Relaxed structures from a DFT study of Ta(NMe2)5 adsorbed on Ru(0001), with a quarter layer of O in hcp hollows (2×2)

They can include metastable forms and reference structures, such as a clean host or a free molecule. Learned potentials proposed many of the starting structures, and made any amorphous part.

A slab (C10H30N5O4Ru64Ta), relaxed in r2SCAN+rVV10 with the first 32 atoms held:
114
Lattice="10.788 0 0 -5.394 9.3427 0 0 0 31" pbc="T T F"
Ru 0 1.557 5
Ru 2.697 1.557 5
Ru 5.394 1.557 5
Ru 8.091 1.557 5
Ru -1.349 3.893 5
Ru 1.349 3.893 5
Ru 4.045 3.893 5
Ru 6.743 3.893 5
Ru -2.697 6.229 5
Ru 0 6.229 5
Ru 2.697 6.229 5
Ru 5.394 6.229 5
Ru -4.045 8.564 5
Ru -1.349 8.564 5
Ru 1.349 8.564 5
Ru 4.045 8.564 5
Ru 1.349 0.779 7.126
Ru 4.045 0.779 7.126
Ru 6.743 0.779 7.126
Ru 9.44 0.779 7.126
Ru 0 3.114 7.126
Ru 2.697 3.114 7.126
Ru 5.394 3.114 7.126
Ru 8.091 3.114 7.126
Ru -1.349 5.45 7.126
Ru 1.349 5.45 7.126
Ru 4.045 5.45 7.126
Ru 6.743 5.45 7.126
Ru -2.697 7.786 7.126
Ru 0 7.786 7.126
Ru 2.697 7.786 7.126
Ru 5.394 7.786 7.126
Ru 0.008 1.552 9.215
Ru 5.401 1.552 9.214
Ru -2.691 6.226 9.217
Ru 2.703 6.224 9.21
Ru 2.701 1.525 9.275
Ru 8.097 1.527 9.271
Ru -1.323 3.904 9.27
Ru 1.322 3.907 9.264
Ru 4.076 3.904 9.268
Ru 6.718 3.907 9.271
Ru 0.004 6.198 9.27
Ru 5.4 6.199 9.273
Ru -4.016 8.575 9.28
Ru -1.375 8.579 9.276
Ru 1.377 8.576 9.265
Ru 4.023 8.58 9.268
Ru 2.703 3.12 11.286
Ru 8.09 3.113 11.265
Ru -0.007 3.195 11.349
Ru 1.261 5.396 11.346
Ru 0.004 7.785 11.288
Ru 5.393 7.786 11.272
Ru 2.704 7.869 11.344
Ru 1.427 0.724 11.367
Ru 3.971 0.733 11.358
Ru 6.83 0.739 11.357
Ru 9.362 0.735 11.367
Ru 5.407 3.201 11.36
Ru -1.274 5.399 11.358
Ru 4.129 5.408 11.352
Ru 6.665 5.405 11.367
Ru -2.702 7.872 11.367
O 5.399 1.549 12.505
O 0.008 1.555 12.512
O -2.696 6.225 12.511
O 2.676 6.209 12.489
H 3.179 3.278 13.164
H -0.022 7.697 13.253
H 1.654 8.014 13.869
H 1.539 3.096 13.953
H 4.443 7.761 13.986
C 2.606 3.099 14.156
H -1.014 3.371 14.191
H -1.064 5.138 14.245
H 4.576 6.008 14.171
C 0.615 7.972 14.187
H 2.945 2.093 14.438
H 0.251 8.978 14.436
H 5.061 3.915 14.682
C 4.466 6.936 14.725
C -0.994 4.244 14.862
H -1.712 7.109 15.045
N 2.984 4.099 15.088
N 0.402 7.019 15.206
H 5.367 7.092 15.338
H 3.067 9.039 15.447
C 4.357 3.899 15.528
H -1.896 4.182 15.491
N 3.272 6.931 15.539
H 0.351 2.138 15.635
N 0.213 4.254 15.664
Ta 1.755 5.584 15.802
C -0.917 7.182 15.801
H 4.46 2.919 16.015
H 4.657 4.671 16.235
C 3.14 8.23 16.189
C 0.333 2.973 16.349
H -0.998 8.171 16.271
H -1.1 6.421 16.558
H 2.253 8.268 16.823
H 4.021 8.444 16.81
H -0.528 2.808 17.013
H 1.243 2.93 16.951
N 1.842 5.585 17.78
H 3.861 6.165 17.902
H -0.155 5.009 18.105
C 3.035 5.893 18.555
C 0.737 5.269 18.67
H 3.337 5.028 19.16
H 2.846 6.727 19.244
H 0.991 4.425 19.326
H 0.505 6.127 19.315

A slab (C10H30N5O4Ru64Ta), relaxed in r2SCAN+rVV10 with the first 32 atoms held:
114
Lattice="10.788 0 0 -5.394 9.3427 0 0 0 31" pbc="T T F"
Ru 0 1.557 5
Ru 2.697 1.557 5
Ru 5.394 1.557 5
Ru 8.091 1.557 5
Ru -1.349 3.893 5
Ru 1.349 3.893 5
Ru 4.045 3.893 5
Ru 6.743 3.893 5
Ru -2.697 6.229 5
Ru 0 6.229 5
Ru 2.697 6.229 5
Ru 5.394 6.229 5
Ru -4.045 8.564 5
Ru -1.349 8.564 5
Ru 1.349 8.564 5
Ru 4.045 8.564 5
Ru 1.349 0.779 7.126
Ru 4.045 0.779 7.126
Ru 6.743 0.779 7.126
Ru 9.44 0.779 7.126
Ru 0 3.114 7.126
Ru 2.697 3.114 7.126
Ru 5.394 3.114 7.126
Ru 8.091 3.114 7.126
Ru -1.349 5.45 7.126
Ru 1.349 5.45 7.126
Ru 4.045 5.45 7.126
Ru 6.743 5.45 7.126
Ru -2.697 7.786 7.126
Ru 0 7.786 7.126
Ru 2.697 7.786 7.126
Ru 5.394 7.786 7.126
Ru 0.01 1.554 9.226
Ru 5.399 1.551 9.22
Ru -2.689 6.227 9.223
Ru 2.703 6.225 9.217
Ru 2.697 1.526 9.261
Ru 8.097 1.529 9.26
Ru -1.32 3.907 9.262
Ru 1.324 3.906 9.255
Ru 4.075 3.906 9.27
Ru 6.724 3.907 9.273
Ru 0.001 6.202 9.269
Ru 5.399 6.199 9.275
Ru -4.017 8.577 9.261
Ru -1.372 8.573 9.268
Ru 1.373 8.577 9.271
Ru 4.024 8.58 9.254
Ru 9.414 0.769 11.336
Ru 2.697 3.113 11.268
Ru 8.099 3.097 11.284
Ru 1.281 5.418 11.341
Ru -0.002 7.783 11.267
Ru 5.395 7.796 11.28
Ru 2.686 7.866 11.339
Ru 3.97 0.73 11.362
Ru 6.837 0.716 11.358
Ru 1.397 0.755 11.361
Ru 0.003 3.151 11.351
Ru 5.402 3.209 11.352
Ru -1.26 5.402 11.356
Ru 4.132 5.399 11.358
Ru 6.674 5.404 11.362
Ru -2.696 7.872 11.354
O 5.413 1.554 12.478
O -2.682 6.227 12.501
O 2.71 6.226 12.498
O 0.048 1.585 12.768
H 7.92 2.487 13.112
H 2.721 3.088 13.161
H 5.576 7.635 13.231
H 3.173 0.305 13.55
H 4.069 8.666 13.451
H 0.769 4.426 13.596
H 7.442 0.15 14.046
C 4.814 8.076 13.982
C 8.115 2.703 14.248
H -0.672 5.264 14.173
C 2.849 2.929 14.323
H 8.677 3.628 14.296
H 3.939 2.907 14.432
H 4.322 7.176 14.373
C 0.242 4.737 14.502
C 3.079 0.62 14.62
H 7.086 2.842 14.605
H 2.429 3.843 14.731
N 8.78 1.604 14.833
N 2.212 1.763 14.757
C 7.85 0.505 15.014
H 4.098 0.85 14.953
Ta 0.108 1.578 15.019
H 0.867 5.487 15.014
N 5.499 8.838 14.963
H -2.69 9.099 15.158
N -0.062 3.609 15.349
H -3.904 7.287 15.326
H 2.933 9.001 15.504
H 6.988 0.824 15.616
C 6.176 7.926 15.874
H -1.689 4.648 16.209
H 5.456 7.258 16.366
C -0.774 4.118 16.512
H -4.066 8.475 16.639
N 0.283 1.348 16.997
H -0.157 4.843 17.062
H 9.473 0.009 17.235
H 1.919 2.649 17.18
H -1.06 3.312 17.183
C 10.169 0.59 17.836
C 1.294 2.009 17.799
H 1.939 1.271 18.299
H 9.583 1.257 18.485
H 5.324 9.243 18.493
H 0.834 2.622 18.586

A slab (C10H30N5O4Ru64Ta), relaxed in r2SCAN+rVV10 with the first 32 atoms held:
114
Lattice="10.788 0 0 -5.394 9.3427 0 0 0 31" pbc="T T F"
Ru 0 1.557 5
Ru 2.697 1.557 5
Ru 5.394 1.557 5
Ru 8.091 1.557 5
Ru -1.349 3.893 5
Ru 1.349 3.893 5
Ru 4.045 3.893 5
Ru 6.743 3.893 5
Ru -2.697 6.229 5
Ru 0 6.229 5
Ru 2.697 6.229 5
Ru 5.394 6.229 5
Ru -4.045 8.564 5
Ru -1.349 8.564 5
Ru 1.349 8.564 5
Ru 4.045 8.564 5
Ru 1.349 0.779 7.126
Ru 4.045 0.779 7.126
Ru 6.743 0.779 7.126
Ru 9.44 0.779 7.126
Ru 0 3.114 7.126
Ru 2.697 3.114 7.126
Ru 5.394 3.114 7.126
Ru 8.091 3.114 7.126
Ru -1.349 5.45 7.126
Ru 1.349 5.45 7.126
Ru 4.045 5.45 7.126
Ru 6.743 5.45 7.126
Ru -2.697 7.786 7.126
Ru 0 7.786 7.126
Ru 2.697 7.786 7.126
Ru 5.394 7.786 7.126
Ru 0.001 1.56 9.225
Ru 5.4 1.553 9.212
Ru -2.69 6.222 9.22
Ru 2.695 6.221 9.23
Ru 5.407 6.199 9.249
Ru 2.701 1.533 9.272
Ru 8.092 1.524 9.263
Ru -1.311 3.9 9.252
Ru 1.332 3.923 9.27
Ru 4.068 3.898 9.26
Ru 6.715 3.904 9.252
Ru 0.025 6.194 9.273
Ru -4.015 8.578 9.266
Ru -1.368 8.58 9.275
Ru 1.374 8.567 9.266
Ru 4.025 8.58 9.252
Ru 8.082 3.111 11.247
Ru 5.387 7.781 11.248
Ru 2.684 3.136 11.295
Ru -0.024 3.206 11.335
Ru 5.401 3.194 11.345
Ru -1.316 5.389 11.312
Ru 4.145 5.41 11.335
Ru 6.649 5.4 11.342
Ru 0.002 7.788 11.293
Ru -2.713 7.886 11.349
Ru 2.722 7.857 11.339
Ru 1.425 0.73 11.354
Ru 3.968 0.732 11.355
Ru 6.822 0.73 11.352
Ru 9.355 0.738 11.361
Ru 1.216 5.444 11.639
O 0.011 1.57 12.489
O 5.402 1.556 12.503
O -2.72 6.232 12.48
O 2.908 6.261 12.679
H 1.959 3.485 13.134
H 0.578 7.866 13.337
H -1.038 7.009 13.498
H 3.432 2.454 13.583
H 8.735 0.357 13.702
H -1.176 4.728 13.834
N 0.685 5.77 13.774
C -0.005 7.064 13.854
C 2.565 3.024 13.96
H 5.311 4.521 14.048
H 4.552 8.425 13.971
H 6.534 5.795 14.159
H 1.882 2.279 14.399
H 0.214 3.801 14.415
C -0.228 4.795 14.385
C 3.765 9.006 14.454
C 5.753 5.26 14.715
H 6.601 0.279 14.816
N 2.969 4.05 14.877
Ta 2.773 6.103 14.851
H -0.071 7.418 14.89
N 2.723 8.16 14.996
H 9.615 0.3 15.227
N 4.755 6.189 15.215
H -0.474 5.107 15.406
H 6.252 4.734 15.543
H 4.543 2.833 15.595
H 6.233 7.644 15.629
C 1.725 9.036 15.591
C 3.679 3.397 15.971
C 5.418 7.103 16.131
H 0.985 8.476 16.157
H 7.593 0.417 16.271
H 3.025 2.679 16.485
H 4.726 7.829 16.546
H 1.117 4.114 16.565
H 4.027 4.129 16.699
N 1.996 6.025 16.718
H 5.868 6.542 16.962
C 1.256 4.91 17.29
H 2.846 7.815 17.448
H 0.268 5.233 17.649
C 2.29 6.953 17.8
H 1.791 4.5 18.158
H 1.37 7.306 18.287
H 2.889 6.451 18.573

A slab (C10H30N5O4Ru64Ta), relaxed in r2SCAN+rVV10 with the first 32 atoms held:
114
Lattice="10.788 0 0 -5.394 9.3427 0 0 0 31" pbc="T T F"
Ru 0 1.557 5
Ru 2.697 1.557 5
Ru 5.394 1.557 5
Ru 8.091 1.557 5
Ru -1.349 3.893 5
Ru 1.349 3.893 5
Ru 4.045 3.893 5
Ru 6.743 3.893 5
Ru -2.697 6.229 5
Ru 0 6.229 5
Ru 2.697 6.229 5
Ru 5.394 6.229 5
Ru -4.045 8.564 5
Ru -1.349 8.564 5
Ru 1.349 8.564 5
Ru 4.045 8.564 5
Ru 1.349 0.779 7.126
Ru 4.045 0.779 7.126
Ru 6.743 0.779 7.126
Ru 9.44 0.779 7.126
Ru 0 3.114 7.126
Ru 2.697 3.114 7.126
Ru 5.394 3.114 7.126
Ru 8.091 3.114 7.126
Ru -1.349 5.45 7.126
Ru 1.349 5.45 7.126
Ru 4.045 5.45 7.126
Ru 6.743 5.45 7.126
Ru -2.697 7.786 7.126
Ru 0 7.786 7.126
Ru 2.697 7.786 7.126
Ru 5.394 7.786 7.126
Ru 0.007 1.554 9.216
Ru 5.402 1.552 9.21
Ru -2.689 6.223 9.214
Ru 2.703 6.224 9.215
Ru 2.699 1.527 9.271
Ru 8.098 1.526 9.272
Ru -1.316 3.904 9.279
Ru 1.323 3.907 9.28
Ru 4.074 3.906 9.27
Ru 6.718 3.909 9.261
Ru 0.005 6.194 9.277
Ru 5.397 6.199 9.27
Ru -4.017 8.576 9.272
Ru -1.378 8.577 9.261
Ru 1.381 8.576 9.27
Ru 4.021 8.58 9.272
Ru 3.97 0.733 11.34
Ru 2.705 3.114 11.284
Ru 8.084 3.113 11.284
Ru 5.392 3.195 11.338
Ru 0 7.793 11.275
Ru 5.395 7.786 11.265
Ru 1.43 0.724 11.363
Ru 6.832 0.728 11.354
Ru 9.371 0.729 11.366
Ru 0.004 3.199 11.369
Ru -1.263 5.402 11.364
Ru 1.277 5.403 11.365
Ru 4.137 5.406 11.362
Ru 6.667 5.419 11.352
Ru -2.706 7.868 11.356
Ru 2.709 7.868 11.362
O 5.396 1.537 12.506
O 0.015 1.55 12.512
O -2.686 6.223 12.51
O 2.709 6.218 12.509
H 7.992 2.923 13.217
H 0.294 8.056 13.171
H 3.279 3.257 13.371
H 6.454 3.699 13.795
C 7.422 3.347 14.141
H -1.22 8.534 14.054
H 2.945 1.697 14.196
C -0.226 8.113 14.196
C 3.189 2.744 14.371
H 8.053 4.198 14.435
H 2.513 8.344 14.366
H -0.302 7.062 14.504
H 4.679 4.928 14.589
H 9.222 1.481 14.765
H 2.343 3.236 14.87
N 7.322 2.335 15.12
N 4.414 2.896 15.108
N 0.587 8.896 15.051
C 1.888 8.281 15.27
C 4.635 4.284 15.481
H 1.769 7.217 15.515
C 8.663 1.981 15.569
Ta 5.556 1.391 15.778
H -1.552 2.878 15.846
H 5.571 4.399 16.029
H 3.813 4.653 16.111
H 2.418 8.766 16.088
H -2.738 8.13 16.191
H 8.626 1.321 16.433
N 3.829 0.524 16.51
H -1.02 7.831 16.517
H 1.786 1.089 16.618
C -1.863 8.469 16.767
H 2.944 2.381 16.994
C 2.753 1.314 17.092
H 7.25 3.46 17.343
N 6.313 1.597 17.607
H -2.104 8.311 17.829
C 7.021 2.749 18.134
H 2.642 1.088 18.163
H 0.218 9.067 18.274
H 7.965 2.45 18.61
C 6.028 0.648 18.671
H 6.419 3.26 18.898
H 6.95 0.401 19.213
H 5.316 1.061 19.4

The free adsorbate (C10H30N5Ta), relaxed in r2SCAN+rVV10:
46
C10H30N5Ta
Ta 0.002 0.001 0.047
C -2.568 1.658 0.004
N -1.283 1.42 -0.618
C -1.116 2.255 -1.785
H -3.406 1.514 -0.695
H -2.725 0.985 0.848
H -2.634 2.691 0.375
H -0.122 2.125 -2.215
H -1.249 3.319 -1.538
H -1.856 2.016 -2.565
C -1.43 -2.623 0.4
N -1.542 -1.312 -0.217
C -2.657 -1.3 -1.136
H -2.343 -2.868 0.962
H -0.587 -2.661 1.092
H -1.289 -3.416 -0.349
H -2.696 -0.36 -1.681
H -3.615 -1.442 -0.614
H -2.577 -2.118 -1.869
C 2.547 1.29 -1.38
N 1.517 1.31 -0.366
C 1.457 2.628 0.245
H 2.536 0.346 -1.92
H 3.548 1.433 -0.945
H 2.404 2.103 -2.109
H 2.416 2.88 0.721
H 0.678 2.672 1.008
H 1.248 3.412 -0.497
C -1.023 -0.319 2.906
N 0.087 0.012 2.03
C 1.272 0.344 2.803
H -1.896 -0.616 2.328
H -1.295 0.539 3.536
H -0.758 -1.148 3.578
H 1.601 -0.514 3.406
H 2.09 0.64 2.148
H 1.067 1.173 3.494
C 2.562 -1.653 -0.205
N 1.225 -1.425 -0.713
C 0.955 -2.279 -1.847
H 2.792 -0.97 0.613
H 2.661 -2.681 0.172
H 3.334 -1.518 -0.978
H 1.621 -2.052 -2.695
H 1.114 -3.338 -1.596
H -0.074 -2.157 -2.187

A slab (C10H30N5O4Ru64Ta), relaxed in rev-vdW-DF2 with the first 32 atoms held:
114
Lattice="10.8452 0 0 -5.4226 9.3922 0 0 0 31.1643" pbc="T T F"
Ru 0 1.565 5.027
Ru 2.711 1.565 5.027
Ru 5.423 1.565 5.027
Ru 8.134 1.565 5.027
Ru -1.356 3.914 5.027
Ru 1.356 3.914 5.027
Ru 4.066 3.914 5.027
Ru 6.779 3.914 5.027
Ru -2.711 6.262 5.027
Ru 0 6.262 5.027
Ru 2.711 6.262 5.027
Ru 5.423 6.262 5.027
Ru -4.066 8.609 5.027
Ru -1.356 8.609 5.027
Ru 1.356 8.609 5.027
Ru 4.066 8.609 5.027
Ru 1.356 0.783 7.164
Ru 4.066 0.783 7.164
Ru 6.779 0.783 7.164
Ru 9.49 0.783 7.164
Ru 0 3.131 7.164
Ru 2.711 3.131 7.164
Ru 5.423 3.131 7.164
Ru 8.134 3.131 7.164
Ru -1.356 5.479 7.164
Ru 1.356 5.479 7.164
Ru 4.066 5.479 7.164
Ru 6.779 5.479 7.164
Ru -2.711 7.827 7.164
Ru 0 7.827 7.164
Ru 2.711 7.827 7.164
Ru 5.423 7.827 7.164
Ru 2.715 1.535 9.322
Ru 8.139 1.537 9.319
Ru 0.007 1.561 9.266
Ru 5.429 1.561 9.265
Ru -1.332 3.925 9.317
Ru 1.33 3.928 9.312
Ru 4.096 3.924 9.316
Ru 6.754 3.926 9.318
Ru 0.003 6.233 9.317
Ru 5.428 6.234 9.319
Ru -2.706 6.259 9.267
Ru 2.717 6.258 9.26
Ru -4.04 8.621 9.324
Ru -1.381 8.625 9.322
Ru 1.382 8.622 9.313
Ru 4.046 8.625 9.315
Ru 2.715 3.139 11.347
Ru 8.133 3.13 11.327
Ru 0.002 7.825 11.348
Ru 5.422 7.828 11.331
Ru 1.433 0.73 11.426
Ru 3.994 0.74 11.418
Ru 6.863 0.744 11.418
Ru 9.415 0.741 11.426
Ru -0.009 3.209 11.408
Ru 5.433 3.215 11.421
Ru -1.283 5.428 11.416
Ru 1.272 5.429 11.405
Ru 4.15 5.439 11.413
Ru 6.702 5.437 11.428
Ru -2.718 7.91 11.425
Ru 2.718 7.909 11.405
O 0.008 1.565 12.579
O 5.427 1.557 12.574
O 2.693 6.245 12.557
O -2.708 6.258 12.579
H 3.058 3.351 13.277
H -0.005 7.703 13.333
H 1.638 8.02 14.04
H 1.468 3.093 14.137
H 4.334 7.88 14.232
C 2.547 3.13 14.307
H 4.484 6.112 14.339
C 0.578 7.979 14.312
H -1.041 3.289 14.356
H -1.118 5.068 14.358
H 0.196 8.991 14.547
H 2.939 2.126 14.557
H 5.01 3.997 14.808
C 4.37 7.021 14.937
C -1.052 4.187 15.007
H -1.804 7.095 15.069
N 2.925 4.128 15.248
N 0.314 7.021 15.321
H -1.979 4.128 15.617
H 5.28 7.159 15.558
C 4.312 3.947 15.668
H 2.925 9.085 15.727
N 0.133 4.237 15.847
N 3.177 6.97 15.764
H 0.316 2.114 15.878
C -1.035 7.186 15.86
Ta 1.664 5.596 15.982
H 4.441 2.95 16.133
H -1.14 8.191 16.312
H 4.609 4.713 16.395
C 3.023 8.252 16.451
C 0.256 2.974 16.574
H -1.246 6.434 16.631
H 2.135 8.256 17.099
H 3.913 8.47 17.075
H -0.63 2.806 17.217
H 1.153 2.965 17.21
N 1.719 5.598 17.974
H 3.775 6.066 18.119
H -0.324 5.136 18.262
C 0.577 5.352 18.847
C 2.92 5.839 18.765
H 3.168 4.951 19.378
H 0.771 4.495 19.521
H 0.379 6.235 19.485
H 2.77 6.688 19.46

A slab (C10H30N5O4Ru64Ta), relaxed in vdW-DF2 with the first 32 atoms held:
114
Lattice="11.1785 0 0 -5.5893 9.6809 0 0 0 32.1222" pbc="T T F"
Ru 0 1.613 5.181
Ru 2.795 1.613 5.181
Ru 5.589 1.613 5.181
Ru 8.384 1.613 5.181
Ru -1.398 4.034 5.181
Ru 1.398 4.034 5.181
Ru 4.191 4.034 5.181
Ru 6.987 4.034 5.181
Ru -2.795 6.455 5.181
Ru 0 6.455 5.181
Ru 2.795 6.455 5.181
Ru 5.589 6.455 5.181
Ru -4.191 8.874 5.181
Ru -1.398 8.874 5.181
Ru 1.398 8.874 5.181
Ru 4.191 8.874 5.181
Ru 1.398 0.807 7.384
Ru 4.191 0.807 7.384
Ru 6.987 0.807 7.384
Ru 9.782 0.807 7.384
Ru 0 3.227 7.384
Ru 2.795 3.227 7.384
Ru 5.589 3.227 7.384
Ru 8.384 3.227 7.384
Ru -1.398 5.647 7.384
Ru 1.398 5.647 7.384
Ru 4.191 5.647 7.384
Ru 6.987 5.647 7.384
Ru -2.795 8.068 7.384
Ru 0 8.068 7.384
Ru 2.795 8.068 7.384
Ru 5.589 8.068 7.384
Ru 0.006 1.609 9.542
Ru 5.594 1.61 9.543
Ru -2.791 6.452 9.543
Ru 2.8 6.451 9.538
Ru 2.799 1.58 9.615
Ru 8.388 1.579 9.608
Ru -1.369 4.048 9.604
Ru 4.224 4.046 9.61
Ru 1.368 4.051 9.602
Ru 6.956 4.05 9.607
Ru 0.003 6.421 9.607
Ru 5.594 6.42 9.609
Ru -4.16 8.889 9.613
Ru -1.428 8.893 9.612
Ru 1.427 8.889 9.606
Ru 4.164 8.893 9.603
Ru 2.796 3.235 11.69
Ru 8.381 3.227 11.666
Ru -0.001 8.066 11.688
Ru 5.587 8.069 11.67
Ru 1.488 0.746 11.782
Ru 4.103 0.756 11.776
Ru 7.086 0.758 11.776
Ru 9.693 0.757 11.782
Ru -0.01 3.324 11.761
Ru 5.597 3.328 11.78
Ru -1.309 5.588 11.769
Ru 1.3 5.592 11.758
Ru 4.29 5.597 11.771
Ru 6.898 5.599 11.785
Ru -2.803 8.168 11.781
Ru 2.802 8.168 11.762
O 0.008 1.617 12.919
O 5.594 1.605 12.916
O 2.779 6.442 12.896
O -2.785 6.451 12.92
H 2.922 3.418 13.892
H 0.05 7.95 13.896
H 1.358 3.172 14.715
H 1.646 8.157 14.663
C 2.428 3.2 14.893
H -1.199 3.436 14.858
H -1.226 5.206 14.851
C 0.582 8.165 14.879
H 4.333 6.212 14.952
H 4.279 7.975 14.952
H 0.26 9.181 15.146
H 2.785 2.196 15.16
H 4.894 4.053 15.484
C -1.224 4.332 15.497
H -1.875 7.312 15.498
C 4.291 7.083 15.597
N 2.792 4.193 15.882
N 0.231 7.186 15.883
H -2.176 4.304 16.051
H 5.215 7.132 16.196
C 4.188 3.985 16.324
C -1.165 7.393 16.333
N -0.073 4.352 16.416
H 0.049 2.216 16.472
N 3.101 7.045 16.464
H 2.934 9.177 16.516
Ta 1.514 5.694 16.616
H 4.296 2.982 16.76
H -1.271 8.399 16.763
H 4.475 4.721 17.072
H -1.443 6.662 17.09
C -0.035 3.071 17.158
C 3.015 8.324 17.205
H -0.961 2.934 17.735
H 0.808 3.041 17.848
H 3.918 8.48 17.812
H 2.148 8.338 17.867
N 1.495 5.68 18.642
H -0.599 5.404 18.857
H 3.584 5.956 18.891
C 0.285 5.533 19.476
C 2.692 5.813 19.496
H 0.373 4.664 20.143
H 2.827 4.915 20.113
H 0.143 6.422 20.106
H 2.592 6.671 20.176
